Relaxed point defects in MoSi2N4 (R3m)

Each is one defect in a periodic cell, named by the atoms that it adds and removes. Nearby atoms may have rearranged, and its site needn't be the most stable one. Unless it was free, the lattice is the bulk crystal's, which may come from another functional.

Si in place of one N atom (Mo12N47Si25, charge +3, atomic moments summing to 1.5 μB), loosely relaxed in r2SCAN+rVV10:
84
Lattice="-8.6501 -4.9941 0 -8.6501 4.9941 0 2.8834 -3.3294 -9.9978" pbc="T T T"
Mo -8.658 -5 -9.977
Mo -2.887 -4.986 -9.98
Mo -0.012 -4.988 -9.981
Mo -12.974 -2.504 -9.976
Mo -10.1 -2.498 -9.975
Mo -4.323 -2.487 -9.984
Mo -1.449 -2.5 -9.986
Mo 1.438 -2.506 -9.976
Mo -5.769 0.001 -9.98
Mo -2.888 0 -9.985
Mo -5.773 -5.026 -9.947
Mo -7.245 -2.485 -9.943
N -7.23 -5.842 -8.707
N -4.309 -5.832 -8.708
N -0.009 -3.358 -8.708
N -11.533 -3.332 -8.723
N -8.673 -3.345 -8.709
N -5.779 -3.331 -8.724
N -2.888 -3.332 -8.726
N -10.076 -0.814 -8.701
N -7.243 -0.798 -8.69
N -4.335 -0.825 -8.723
N -1.451 -0.842 -8.728
N -5.768 1.66 -8.726
Si -7.213 -5.819 -6.956
Si -4.338 -5.83 -6.958
Si -11.545 -3.339 -6.969
Si -8.659 -3.343 -6.966
Si -5.765 -3.338 -6.972
Si -2.899 -3.326 -6.98
Si -0.005 -3.256 -6.996
Si -10.161 -0.867 -6.987
Si -7.148 -0.867 -6.983
Si -4.319 -0.836 -6.969
Si -1.45 -0.824 -6.972
Si -5.761 1.667 -6.979
N -8.659 -4.998 -6.452
N -5.773 -4.995 -6.455
N -12.979 -2.5 -6.459
N -4.331 -2.497 -6.465
N -1.451 -2.501 -6.451
N -2.888 -0.002 -6.461
N -10.097 -2.497 -6.441
N -7.219 -2.499 -6.444
N -11.538 0.006 -6.439
N -5.768 0.003 -6.444
N -7.21 2.491 -6.447
N -8.655 0.003 -6.221
Si -8.613 0.027 -4.381
N -7.266 0.803 -3.551
N -4.306 -4.159 -3.503
N -10.083 -4.141 -3.504
N -7.209 -4.136 -3.499
N -14.421 -1.662 -3.507
N -11.535 -1.662 -3.51
N -5.757 -1.665 -3.509
N -2.865 -1.673 -3.499
N 0.001 -1.651 -3.508
N -4.328 0.832 -3.508
N -8.645 -1.502 -3.428
N -9.953 0.764 -3.428
Si -8.645 -4.974 -2.99
Si -12.986 -2.501 -2.996
Si -10.126 -2.499 -2.98
Si -7.166 -2.492 -2.967
Si -4.308 -2.497 -2.988
Si -14.413 0.006 -2.997
Si -11.555 -0.024 -2.981
Si -5.75 -0.014 -3.005
Si -2.879 0.004 -2.999
Si -10.07 2.537 -2.967
Si -7.215 2.524 -3.003
Si -8.747 -0.049 -1.876
N -5.781 0.013 -1.261
N -7.207 2.487 -1.26
N -8.652 -4.999 -1.239
N -12.973 -2.496 -1.244
N -10.082 -2.504 -1.244
N -7.224 -2.498 -1.235
N -4.332 -2.493 -1.236
N -14.416 0.003 -1.243
N -11.534 0.011 -1.245
N -2.884 -0.002 -1.243
N -10.109 2.487 -1.235

Si in place of one N atom (Mo12N47Si25, charge +5), loosely relaxed in r2SCAN+rVV10:
84
Lattice="-8.6501 -4.9941 0 -8.6501 4.9941 0 2.8834 -3.3294 -9.9978" pbc="T T T"
N -7.195 -5.865 -8.771
N -4.336 -5.879 -8.769
N -11.571 -3.32 -8.767
N -8.642 -3.325 -8.772
N -5.764 -3.347 -8.776
N -2.881 -3.339 -8.753
N 0.034 -3.313 -8.768
N -10.076 -0.836 -8.777
N -7.188 -0.803 -8.763
N -1.447 -0.824 -8.759
N -4.361 -0.807 -8.747
Si -5.766 1.651 -7.654
Si -7.189 -5.799 -7.025
Si -4.34 -5.802 -7.023
Si -11.511 -3.365 -7.019
Si -0.019 -3.363 -7.021
Si -8.646 -3.333 -7.01
Si -5.765 -3.317 -7.017
Si -2.882 -3.337 -6.993
Si -10.105 -0.847 -7.02
Si -7.245 -0.838 -7.017
Si -4.289 -0.84 -7.002
Si -1.424 -0.844 -7.005
N -8.63 -5.01 -6.504
N -5.765 -4.989 -6.496
N -13.121 -2.588 -6.526
N -10.108 -2.508 -6.507
N -7.202 -2.481 -6.506
N -4.329 -2.485 -6.495
N -1.421 -2.507 -6.496
N -11.548 -0.024 -6.503
N -8.661 -0.008 -6.494
N -2.873 -0.008 -6.483
N -5.768 0.162 -6.513
N -7.063 2.41 -6.526
Si -5.767 1.664 -5.209
N -14.418 -1.777 -3.665
N -7.114 0.886 -3.659
N -4.421 0.887 -3.659
N -10.097 -4.153 -3.584
N -7.214 -4.169 -3.582
N -4.319 -4.169 -3.567
N -8.64 -1.662 -3.572
N -2.894 -1.667 -3.569
N 0.006 -1.669 -3.555
N -10.088 0.839 -3.565
N -11.545 -1.667 -3.547
N -5.765 -1.655 -3.545
Si -8.659 -4.987 -3.065
Si -10.084 -2.493 -3.073
Si -7.209 -2.508 -3.069
Si -14.418 0.018 -3.112
Si -8.664 -0.009 -3.09
Si -2.87 -0.007 -3.116
Si -10.1 2.5 -3.064
Si -4.323 -2.508 -3.045
Si -11.526 0.007 -3.046
Si -7.255 2.522 -2.958
Si -12.933 -2.473 -2.945
Si -5.767 -0.05 -2.945
N -8.662 -4.992 -1.304
N -12.995 -2.495 -1.251
N -10.099 -2.496 -1.307
N -7.193 -2.515 -1.303
N -4.323 -2.502 -1.283
N -14.424 -0.037 -1.339
N -11.524 0.002 -1.285
N -8.606 0.018 -1.322
N -2.922 0.039 -1.344
N -10.081 2.502 -1.297
N -7.215 2.489 -1.261
N -5.766 0.006 -1.249
Mo -7.203 -4.166 -0.079
Mo -10.117 -4.144 -0.088
Mo -11.528 -1.656 -0.017
Mo -8.642 -1.68 -0.042
Mo -5.762 -1.678 -0.015
Mo -2.875 -1.653 -0.038
Mo -12.972 0.825 -0.037
Mo -10.084 0.832 -0.036
Mo -7.21 0.824 -0.003
Mo -4.327 0.834 -0.006
Mo -8.662 3.334 -0.047
Mo -5.782 3.337 -0.006

Si in place of one N atom (Mo12N47Si25, charge -1), loosely relaxed in r2SCAN+rVV10:
84
Lattice="-8.6501 -4.9941 0 -8.6501 4.9941 0 2.8834 -3.3294 -9.9978" pbc="T T T"
Mo -7.215 -7.484 -9.987
Mo -8.661 -4.982 -9.995
Mo -2.881 -4.997 -9.985
Mo -10.107 -2.495 -9.987
Mo -7.21 -2.494 -9.993
Mo -1.444 -2.495 -9.987
Mo -8.657 0.008 -9.97
Mo -5.776 0.005 -9.985
N -7.218 -5.802 -8.751
N -4.347 -5.831 -8.752
N -5.754 -3.332 -8.757
N -4.317 -0.84 -8.752
N -1.447 -0.812 -8.75
N -11.56 -3.334 -8.75
N -8.657 -3.319 -8.742
N -2.887 -3.328 -8.744
N -0.005 -3.314 -8.726
N -10.105 -0.837 -8.726
N -7.206 -0.835 -8.728
N -5.777 1.668 -8.741
Si -7.211 -5.787 -7.008
Si -4.363 -5.834 -7.01
Si -11.568 -3.346 -7.007
Si -8.656 -3.318 -6.994
Si -5.748 -3.346 -7.012
Si -2.885 -3.328 -6.994
Si -0.007 -3.257 -6.964
Si -10.157 -0.862 -6.964
Si -7.159 -0.86 -6.966
Si -4.3 -0.839 -7.009
Si -1.453 -0.795 -7.007
Si -5.779 1.667 -6.992
N -8.658 -4.982 -6.495
N -5.774 -4.988 -6.492
N -10.14 -2.567 -6.507
N -7.175 -2.565 -6.508
N -12.989 -2.494 -6.494
N -4.328 -2.495 -6.499
N -1.494 -2.421 -6.506
N -11.625 0.008 -6.507
N -5.691 0.007 -6.507
N -2.891 0.005 -6.49
N -7.172 2.575 -6.507
Si -8.657 0.007 -5.662
N -10.103 -4.164 -3.495
N -7.216 -4.164 -3.5
N -4.34 -4.154 -3.496
N -14.42 -1.655 -3.501
N -11.539 -1.655 -3.494
N -5.774 -1.66 -3.492
N -2.895 -1.655 -3.491
N -0.01 -1.664 -3.49
N -4.324 0.838 -3.496
N -8.658 -1.704 -3.436
N -10.135 0.86 -3.43
N -7.175 0.858 -3.434
Si -8.659 -4.991 -2.994
Si -12.981 -2.492 -2.997
Si -10.108 -2.506 -2.978
Si -7.207 -2.506 -2.978
Si -4.331 -2.492 -2.986
Si -14.425 0.005 -2.997
Si -11.557 0.007 -2.974
Si -8.655 0.004 -3.033
Si -5.755 0.003 -2.975
Si -2.89 0.004 -2.985
Si -10.108 2.516 -2.967
Si -7.207 2.515 -2.978
N -8.662 -4.99 -1.253
N -12.982 -2.494 -1.256
N -14.427 0.006 -1.256
N -8.654 0.006 -1.271
N -10.115 -2.495 -1.244
N -7.203 -2.497 -1.244
N -4.324 -2.494 -1.243
N -11.551 0.006 -1.24
N -5.758 -0.007 -1.24
N -2.888 0.002 -1.242
N -10.101 2.514 -1.231
N -7.217 2.515 -1.244
Mo -7.221 -4.158 0
Mo -14.422 -1.659 -0.004
Mo -8.661 -1.659 -0.01
Mo -7.209 0.834 -0.006

Si in place of one N atom (Mo12N47Si25, charge -3), loosely relaxed in r2SCAN+rVV10:
84
Lattice="-8.6501 -4.9941 0 -8.6501 4.9941 0 2.8834 -3.3294 -9.9978" pbc="T T T"
Mo -11.534 -4.984 -9.983
Mo -8.653 -4.987 -9.996
Mo -2.883 -4.993 -9.985
Mo -0.014 -4.985 -9.976
Mo -12.979 -2.503 -9.985
Mo -10.1 -2.49 -9.994
Mo -1.435 -2.499 -9.978
Mo 1.43 -2.503 -9.99
Mo -5.78 -0.003 -9.967
Mo -5.773 -5.047 -9.948
Mo -7.252 -2.463 -9.93
Mo -4.276 -2.473 -9.946
N -7.269 -5.846 -8.722
N -4.294 -5.848 -8.708
N -2.843 -3.363 -8.713
N -11.537 -3.314 -8.731
N -8.691 -3.348 -8.718
N -5.761 -3.336 -8.724
N -0.005 -3.335 -8.727
N -10.089 -0.828 -8.731
N -4.327 -0.788 -8.71
N -1.445 -0.819 -8.722
N -5.778 1.665 -8.725
N -7.251 -0.765 -8.619
Si -7.274 -5.862 -6.985
Si -4.381 -5.847 -6.965
Si -0.234 -3.454 -6.966
Si -2.756 -3.403 -6.966
Si -11.535 -3.26 -6.986
Si -8.677 -3.274 -6.978
Si -5.741 -3.349 -6.99
Si -4.296 -0.839 -6.976
Si -1.454 -0.768 -6.967
Si -10.103 -0.566 -6.967
Si -5.827 1.654 -6.974
Si -7.173 -0.848 -6.858
N -5.829 -5.021 -6.485
N -8.665 -4.942 -6.466
N -13.027 -2.514 -6.474
N -7.184 -2.526 -6.459
N -4.29 -2.513 -6.496
N -10.104 -2.391 -6.507
N -2.89 0.067 -6.478
N -7.301 2.451 -6.506
N -1.476 -2.354 -6.371
N -11.673 -0.038 -6.358
N -5.726 -0.006 -6.441
N -8.512 -0.081 -5.956
Si -8.605 -0.025 -3.913
N -10.179 0.884 -3.772
N -8.64 -1.822 -3.744
N -7.067 0.902 -3.74
N -10.084 -4.2 -3.494
N -7.198 -4.199 -3.492
N -4.337 -4.156 -3.495
N -14.386 -1.657 -3.492
N -11.512 -1.667 -3.508
N -5.774 -1.664 -3.509
N -2.893 -1.662 -3.491
N 0.011 -1.687 -3.499
N -4.289 0.838 -3.494
Si -8.641 -5.02 -2.979
Si -12.95 -2.495 -2.983
Si -10.065 -2.516 -3.024
Si -7.22 -2.518 -3.016
Si -4.331 -2.495 -2.988
Si -14.405 -0.007 -2.976
Si -11.513 0.012 -3.038
Si -5.754 0.014 -3.018
Si -2.873 -0.011 -2.975
Si -10.093 2.471 -3.022
Si -7.182 2.481 -3.013
Si -8.651 0.001 -1.572
N -10.085 -2.514 -1.277
N -7.224 -2.518 -1.271
N -4.333 -2.49 -1.251
N -11.528 0.026 -1.282
N -5.751 0.016 -1.273
N -10.108 2.493 -1.262
N -7.192 2.5 -1.263
N -8.653 -5.012 -1.242
N -12.971 -2.489 -1.246
N -14.42 0 -1.245
N -2.885 -0.002 -1.245

Si in place of one N atom (Mo12N47Si25, charge +2, atomic moments summing to 0.8 μB), loosely relaxed in r2SCAN+rVV10:
84
Lattice="-8.6501 -4.9941 0 -8.6501 4.9941 0 2.8834 -3.3294 -9.9978" pbc="T T T"
Mo -4.332 -7.482 -9.986
Mo -11.537 -4.979 -9.983
Mo -8.664 -5.008 -9.977
Mo -5.816 -5.011 -9.991
Mo -2.908 -4.976 -9.99
Mo -0.019 -4.982 -9.97
Mo -10.111 -2.491 -9.967
Mo -1.456 -2.498 -9.985
Mo 1.428 -2.506 -9.979
Mo -5.766 0.015 -9.976
Mo -7.266 -2.475 -9.911
N -7.248 -5.842 -8.716
N -4.319 -5.815 -8.73
N -0.019 -3.353 -8.698
N -11.546 -3.318 -8.722
N -8.692 -3.343 -8.695
N -5.787 -3.321 -8.729
N -2.892 -3.338 -8.735
N -10.093 -0.805 -8.697
N -7.251 -0.78 -8.673
N -4.34 -0.791 -8.719
N -1.457 -0.84 -8.722
N -5.772 1.675 -8.726
Si -7.22 -5.815 -6.969
Si -4.345 -5.822 -6.986
Si -11.553 -3.33 -6.973
Si -8.667 -3.337 -6.958
Si -5.771 -3.331 -6.986
Si -2.904 -3.322 -6.997
Si -0.012 -3.262 -6.982
Si -10.164 -0.857 -6.981
Si -7.16 -0.856 -6.97
Si -4.325 -0.826 -6.973
Si -1.456 -0.821 -6.971
Si -5.769 1.674 -6.981
N -5.779 -4.99 -6.469
N -12.987 -2.488 -6.467
N -4.336 -2.489 -6.476
N -2.892 0.007 -6.459
N -8.664 -4.996 -6.449
N -10.107 -2.491 -6.44
N -7.222 -2.495 -6.445
N -1.46 -2.497 -6.449
N -11.55 0.012 -6.444
N -5.771 0.011 -6.441
N -7.217 2.499 -6.45
N -8.663 0.006 -6.203
Si -8.589 -0.031 -4.324
N -8.624 -1.629 -3.591
N -7.217 0.799 -3.606
N -10.073 -4.167 -3.507
N -7.189 -4.167 -3.506
N -4.282 -4.173 -3.488
N -14.4 -1.675 -3.509
N -11.518 -1.669 -3.504
N -5.74 -1.679 -3.512
N -2.85 -1.693 -3.487
N 0.011 -1.673 -3.505
N -4.307 0.82 -3.507
N -9.918 0.736 -3.374
Si -8.632 -4.992 -2.994
Si -12.966 -2.512 -2.994
Si -10.089 -2.507 -3.008
Si -7.174 -2.505 -3.008
Si -4.299 -2.51 -2.978
Si -14.396 -0.008 -2.993
Si -5.741 -0.022 -3.014
Si -2.864 -0.011 -2.992
Si -7.196 2.501 -3.013
Si -11.529 -0.04 -2.949
Si -10.054 2.516 -2.947
Si -8.717 0.037 -1.706
N -10.107 -2.529 -1.264
N -7.24 -2.495 -1.265
N -5.783 0.029 -1.269
N -7.193 2.527 -1.267
N -8.656 -4.997 -1.243
N -12.975 -2.495 -1.243
N -4.335 -2.489 -1.228
N -14.415 0.011 -1.242
N -11.543 0.016 -1.219
N -2.891 -0.008 -1.239
N -10.114 2.492 -1.216
Mo -7.22 0.881 0.001

Si in place of one N atom (Mo12N47Si25, charge +4, atomic moments summing to 0.8 μB), loosely relaxed in r2SCAN+rVV10:
84
Lattice="-8.6501 -4.9941 0 -8.6501 4.9941 0 2.8834 -3.3294 -9.9978" pbc="T T T"
N -7.199 -5.869 -8.768
N -4.326 -5.853 -8.754
N -11.557 -3.323 -8.755
N -8.644 -3.331 -8.768
N -5.765 -3.343 -8.772
N -2.887 -3.335 -8.752
N 0.005 -3.324 -8.772
N -10.084 -0.838 -8.77
N -7.216 -0.833 -8.765
N -1.447 -0.827 -8.757
N -4.37 -0.806 -8.747
Si -5.733 1.671 -7.805
Si -7.179 -5.795 -7.03
Si -4.328 -5.796 -7.013
Si -11.504 -3.354 -7.011
Si -0.003 -3.357 -7.033
Si -8.636 -3.326 -7.01
Si -5.756 -3.31 -7.018
Si -2.871 -3.328 -6.995
Si -10.095 -0.84 -7.017
Si -7.234 -0.827 -7.027
Si -4.283 -0.83 -7.01
Si -1.415 -0.838 -7.007
N -7.039 2.416 -6.564
N -8.621 -5.004 -6.503
N -5.758 -4.981 -6.492
N -13.098 -2.573 -6.52
N -10.094 -2.501 -6.499
N -7.192 -2.472 -6.504
N -4.319 -2.477 -6.494
N -1.407 -2.501 -6.496
N -11.535 -0.011 -6.494
N -8.648 0.001 -6.493
N -2.865 -0.003 -6.481
N -5.752 0.18 -6.545
Si -5.745 1.678 -5.312
N -14.422 -1.771 -3.662
N -4.416 0.879 -3.656
N -10.099 -4.159 -3.57
N -7.217 -4.172 -3.563
N -4.325 -4.173 -3.563
N -8.647 -1.668 -3.566
N -2.898 -1.671 -3.568
N -10.094 0.832 -3.563
N -7.135 0.874 -3.649
N -11.548 -1.674 -3.543
N -5.771 -1.659 -3.544
N 0.001 -1.672 -3.547
Si -10.088 -2.498 -3.055
Si -14.421 0.011 -3.089
Si -8.668 -0.014 -3.082
Si -2.876 -0.011 -3.106
Si -10.104 2.494 -3.061
Si -8.66 -4.992 -3.044
Si -12.943 -2.478 -2.951
Si -7.215 -2.508 -3.05
Si -4.329 -2.511 -3.044
Si -11.532 0 -3.041
Si -5.775 -0.046 -2.955
Si -7.252 2.513 -2.96
N -8.661 -4.997 -1.287
N -12.996 -2.497 -1.254
N -10.097 -2.503 -1.298
N -7.209 -2.494 -1.293
N -4.333 -2.508 -1.288
N -14.417 -0.056 -1.328
N -11.529 -0.008 -1.284
N -8.613 0.013 -1.317
N -5.775 0.009 -1.256
N -2.93 0.032 -1.339
N -10.097 2.491 -1.3
N -7.214 2.495 -1.262
Mo -1.471 0.818 -0.069
Mo -7.198 -4.155 -0.048
Mo -11.528 -1.665 -0.017
Mo -8.648 -1.678 -0.036
Mo -5.765 -1.675 -0.017
Mo -2.894 -1.667 -0.038
Mo -12.975 0.821 -0.035
Mo -10.089 0.824 -0.037
Mo -7.215 0.835 -0.006
Mo -4.338 0.835 -0.009
Mo -8.7 3.328 -0.036
Mo -5.784 3.332 -0.007

Mo in place of one N atom (Mo13N47Si24, charge +1), loosely relaxed in r2SCAN+rVV10:
84
Lattice="-8.6501 -4.9941 0 -8.6501 4.9941 0 2.8834 -3.3294 -9.9978" pbc="T T T"
Mo -5.775 -4.996 -9.981
N -4.336 -5.829 -8.761
N -8.657 -3.308 -8.766
N -2.879 -3.316 -8.762
N -10.103 -0.815 -8.806
N -7.198 -0.811 -8.801
N -4.304 -0.824 -8.774
N -1.435 -0.829 -8.761
N -5.76 1.668 -8.769
N -7.22 -5.83 -8.746
N 0.001 -3.375 -8.719
N -11.519 -3.312 -8.749
N -5.781 -3.308 -8.721
Si -10.194 -0.745 -7.103
Si -7.107 -0.746 -7.098
Si -7.228 -5.807 -6.998
Si -4.378 -5.79 -7.018
Si -11.534 -3.288 -6.99
Si -8.652 -3.284 -7.038
Si -5.766 -3.288 -6.967
Si -2.894 -3.283 -7.012
Si -4.269 -0.793 -7.028
Si -1.423 -0.81 -7.011
Si -5.753 1.707 -7.018
Si 0 -3.412 -6.911
N -5.802 -4.958 -6.486
N -8.652 -4.944 -6.506
N -2.98 -4.938 -6.541
N -12.975 -2.451 -6.502
N -1.449 -2.466 -6.498
N -10.08 -2.425 -6.481
N -7.227 -2.424 -6.473
N -4.324 -2.446 -6.497
N -2.846 0.04 -6.502
N -5.669 0.053 -6.545
N -7.198 2.522 -6.495
Mo -8.654 -0.635 -5.404
N -10.057 0.775 -3.568
N -7.244 0.775 -3.563
N -10.094 -4.176 -3.523
N -7.205 -4.176 -3.527
N -4.317 -4.184 -3.538
N -14.416 -1.688 -3.538
N -11.534 -1.693 -3.522
N -8.654 -1.676 -3.47
N -5.77 -1.69 -3.529
N -2.88 -1.685 -3.543
N 0.004 -1.677 -3.548
N -4.331 0.81 -3.531
Si -10.085 2.487 -3.05
Si -8.649 -5.008 -3.023
Si -12.982 -2.522 -3.019
Si -10.124 -2.538 -2.973
Si -7.179 -2.537 -2.983
Si -4.317 -2.519 -3.034
Si -14.411 -0.022 -3.03
Si -11.541 -0.031 -3.025
Si -5.759 -0.029 -3.021
Si -2.886 -0.022 -3.026
Si -7.21 2.486 -3.044
Si -8.651 0.002 -2.874
N -8.649 -4.991 -1.279
N -12.966 -2.503 -1.273
N -7.228 -2.493 -1.261
N -4.335 -2.492 -1.291
N -14.412 0 -1.283
N -11.52 0.001 -1.283
N -5.776 0.01 -1.28
N -2.881 -0.003 -1.277
N -10.084 2.482 -1.304
N -7.197 2.479 -1.296
N -10.089 -2.5 -1.25
N -8.652 -0.001 -1.203
Mo -7.206 -4.162 -0.018
Mo -14.406 -1.66 -0.025
Mo -11.535 -1.664 -0.014
Mo -5.781 -1.652 -0.031
Mo -2.884 -1.66 -0.038
Mo -12.977 0.839 -0.034
Mo -10.097 0.843 -0.01
Mo -7.203 0.84 -0.001
Mo -4.316 0.828 -0.009
Mo -1.448 0.823 -0.002
Mo -8.635 3.332 -0.043

Mo in place of one N atom (Mo13N47Si24, charge +3), loosely relaxed in r2SCAN+rVV10:
84
Lattice="-8.6501 -4.9941 0 -8.6501 4.9941 0 2.8834 -3.3294 -9.9978" pbc="T T T"
Mo -7.208 -7.469 -9.993
Mo -11.536 -4.979 -9.979
Mo -8.661 -4.963 -9.984
Mo -2.881 -4.957 -9.984
Mo -0.003 -4.978 -9.982
Mo -10.097 -2.48 -9.983
Mo -1.444 -2.48 -9.984
Mo -5.769 0.017 -9.975
Mo -7.21 -2.486 -9.941
Mo -4.338 -2.479 -9.944
Mo -5.776 -5.002 -9.779
N -7.278 -5.839 -8.684
N -4.256 -5.828 -8.689
N -11.545 -3.308 -8.736
N -8.671 -3.328 -8.712
N -2.873 -3.321 -8.713
N 0.006 -3.336 -8.717
N -10.073 -0.797 -8.718
N -7.233 -0.782 -8.693
N -4.334 -0.795 -8.709
N -1.444 -0.817 -8.733
N -5.768 1.693 -8.732
N -5.773 -3.294 -8.648
Si -11.545 -3.319 -6.981
Si -8.656 -3.317 -6.966
Si -2.887 -3.305 -6.966
Si 0 -3.247 -6.998
Si -10.152 -0.843 -6.998
Si -7.153 -0.844 -6.982
Si -4.315 -0.814 -6.959
Si -1.444 -0.802 -6.973
Si -5.763 1.683 -6.976
Si -7.219 -5.806 -6.927
Si -4.325 -5.817 -6.931
Si -5.76 -3.31 -6.906
N -12.979 -2.489 -6.458
N -10.102 -2.476 -6.462
N -1.439 -2.475 -6.458
N -2.88 0.022 -6.463
N -8.658 -4.971 -6.441
N -5.768 -4.985 -6.437
N -7.221 -2.475 -6.426
N -4.315 -2.473 -6.435
N -11.529 0.024 -6.431
N -5.767 0.021 -6.443
N -7.208 2.505 -6.442
N -8.656 0.025 -6.244
Si -8.653 -0.011 -4.38
N -8.652 -1.671 -3.728
N -10.098 -4.176 -3.495
N -7.208 -4.177 -3.497
N -4.315 -4.192 -3.492
N -14.444 -1.702 -3.484
N -11.566 -1.692 -3.529
N -5.739 -1.694 -3.532
N -2.86 -1.704 -3.481
N -0.003 -1.684 -3.49
N -10 0.738 -3.482
N -7.299 0.743 -3.495
N -4.339 0.801 -3.494
Si -10.119 -2.509 -3.083
Si -7.186 -2.509 -3.084
Si -8.653 -5.005 -2.992
Si -12.998 -2.528 -2.993
Si -4.305 -2.527 -2.991
Si -14.417 -0.027 -2.993
Si -11.539 -0.044 -2.997
Si -5.766 -0.045 -3.004
Si -2.887 -0.028 -2.995
Si -10.067 2.473 -2.961
Si -7.236 2.474 -2.966
Mo -8.641 -0.474 -1.819
N -10.026 -2.328 -1.3
N -7.278 -2.331 -1.3
N -11.507 0.029 -1.252
N -5.805 0.026 -1.257
N -8.653 -4.982 -1.237
N -12.974 -2.482 -1.236
N -4.328 -2.48 -1.234
N -14.422 0.016 -1.242
N -2.881 0.011 -1.24
N -10.088 2.484 -1.224
N -7.217 2.487 -1.228
Mo -7.211 -4.134 0

Mo in place of one N atom (Mo13N47Si24, charge -1, atomic moments summing to 1.7 μB), loosely relaxed in r2SCAN+rVV10:
84
Lattice="-8.6501 -4.9941 0 -8.6501 4.9941 0 2.8834 -3.3294 -9.9978" pbc="T T T"
Mo -5.766 -5.002 -9.987
Mo -2.878 -5.001 -9.994
Mo -7.211 -2.486 -9.97
Mo -4.308 -2.496 -9.982
Mo -8.653 0.004 -9.979
Mo -5.771 -0.007 -9.994
N -7.216 -5.807 -8.761
N -4.335 -5.847 -8.751
N -11.557 -3.341 -8.773
N -4.31 -0.838 -8.752
N -1.435 -0.813 -8.761
N -5.768 1.658 -8.758
N -8.654 -3.324 -8.748
N -5.75 -3.332 -8.733
N -2.867 -3.335 -8.744
N 0.012 -3.313 -8.733
N -10.098 -0.849 -8.735
N -7.215 -0.826 -8.714
Si -7.192 -5.782 -7.017
Si -4.348 -5.839 -7.001
Si -11.566 -3.367 -7.027
Si -8.653 -3.323 -6.992
Si -5.746 -3.332 -6.989
Si -2.855 -3.344 -6.992
Si -4.312 -0.849 -7.002
Si -1.446 -0.805 -7.01
Si -5.773 1.661 -7.001
Si 0.041 -3.308 -6.937
Si -10.086 -0.88 -6.946
Si -7.258 -0.804 -6.93
N -8.645 -4.989 -6.508
N -5.76 -4.98 -6.494
N -10.147 -2.609 -6.536
N -12.977 -2.508 -6.511
N -7.182 -2.546 -6.507
N -4.307 -2.505 -6.499
N -1.47 -2.428 -6.517
N -11.603 -0.009 -6.514
N -5.709 0 -6.515
N -2.894 -0.012 -6.505
N -7.135 2.596 -6.535
Mo -8.768 0.065 -5.35
N -10.095 -4.16 -3.513
N -7.209 -4.159 -3.518
N -4.318 -4.163 -3.512
N -14.419 -1.667 -3.518
N -11.537 -1.665 -3.51
N -5.76 -1.669 -3.506
N -2.876 -1.669 -3.503
N 0 -1.663 -3.506
N -8.649 -1.646 -3.482
N -10.066 0.821 -3.47
N -7.22 0.82 -3.48
N -4.325 0.827 -3.511
Si -8.651 -4.99 -3.007
Si -12.979 -2.502 -3.009
Si -10.1 -2.502 -3.001
Si -7.197 -2.502 -2.997
Si -4.317 -2.501 -2.996
Si -14.416 -0.001 -3.016
Si -11.539 -0.007 -2.991
Si -5.754 -0.009 -2.99
Si -2.882 -0.002 -3
Si -10.087 2.507 -2.98
Si -7.208 2.505 -2.999
Si -8.632 -0.009 -2.849
N -8.657 -5.002 -1.268
N -12.971 -2.498 -1.27
N -10.088 -2.491 -1.265
N -7.209 -2.493 -1.263
N -4.322 -2.496 -1.255
N -14.419 -0.001 -1.278
N -11.524 0.013 -1.259
N -5.761 -0.004 -1.255
N -2.881 -0.002 -1.258
N -7.211 2.486 -1.262
N -8.645 0.004 -1.182
N -10.095 2.495 -1.245
Mo -10.092 -4.159 -0.006
Mo -7.217 -4.167 -0.02
Mo -14.415 -1.666 -0.02
Mo -11.534 -1.652 -0.015
Mo -12.981 0.831 -0.007
Mo -4.316 0.832 0
